Relaxed crystal structures

NiCuAg3 (P4/nmm), relaxed in r2SCAN:
{"group": "P4/nmm", "origin": 2, "cell": {"a": 2.83, "c": 18.43}, "sites": [["Ni", "2c", 0.25, 0.25, 0.0338], ["Cu", "2c", 0.25, 0.25, 0.2289], ["Ag", "2c", 0.25, 0.25, 0.4423], ["Ag", "2c", 0.25, 0.25, 0.6734], ["Ag", "2c", 0.25, 0.25, 0.8684]]}

NiCuAg3 (P-3), relaxed in r2SCAN:
{"group": "P-3", "cell": {"a": 4.995, "c": 54.706}, "sites": [["Ni", "2d", "1/3", "2/3", 0.0182], ["Ni", "6g", 0.8332, 0.6665, 0.0181], ["Ni", "2c", 0, 0, 0.0542], ["Ni", "6g", 0.5004, 0.0007, 0.0544], ["Cu", "2d", "2/3", "1/3", 0.0922], ["Cu", "6g", 0.1656, 0.3312, 0.0916], ["Cu", "2d", "1/3", "2/3", 0.128], ["Cu", "6g", 0.8337, 0.6669, 0.1304], ["Ag", "2d", "1/3", "2/3", 0.1741], ["Ag", "2d", "2/3", "1/3", 0.1727], ["Ag", "2c", 0, 0, 0.1726], ["Ag", "6g", 0.3333, 0.0016, 0.2168], ["Ag", "6g", 0.6665, -0.0001, 0.2603], ["Ag", "2c", 0, 0, 0.3039], ["Ag", "2d", "1/3", "2/3", 0.3039], ["Ag", "2d", "2/3", "1/3", 0.3039], ["Ag", "6g", 0.3333, 0, 0.3475], ["Ag", "6g", 0.6667, 0, 0.3911], ["Ag", "2c", 0, 0, 0.4346], ["Ag", "2d", "1/3", "2/3", 0.4346], ["Ag", "2d", "2/3", "1/3", 0.4346], ["Ag", "6g", 0.3333, 0, 0.4782]]}

NiCuAg3 (Pbcm), relaxed in r2SCAN:
{"group": "Pbcm", "cell": {"a": 69.377, "b": 4.192, "c": 4.072}, "sites": [["Ni", "4d", 0.0087, 0.0833, 0.25], ["Ni", "4d", 0.0265, 0.5796, 0.25], ["Ni", "4d", 0.0442, 0.0777, 0.25], ["Ni", "4d", 0.0617, 0.5778, 0.25], ["Cu", "4d", 0.0805, 0.0692, 0.25], ["Cu", "4d", 0.0993, 0.5633, 0.25], ["Cu", "4d", 0.1185, 0.057, 0.25], ["Cu", "4d", 0.1375, 0.5456, 0.25], ["Ag", "4d", 0.1625, 0.0119, 0.25], ["Ag", "4d", 0.1919, 0.5022, 0.25], ["Ag", "4d", 0.2212, 0.0005, 0.25], ["Ag", "4d", 0.2505, 0.5002, 0.25], ["Ag", "4d", 0.2799, 0, 0.25], ["Ag", "4d", 0.3092, 0.5, 0.25], ["Ag", "4d", 0.3386, -0.0001, 0.25], ["Ag", "4d", 0.3679, 0.4999, 0.25], ["Ag", "4d", 0.3973, -0.0001, 0.25], ["Ag", "4d", 0.4266, 0.4999, 0.25], ["Ag", "4d", 0.456, -0.0001, 0.25], ["Ag", "4d", 0.4853, 0.4999, 0.25]]}
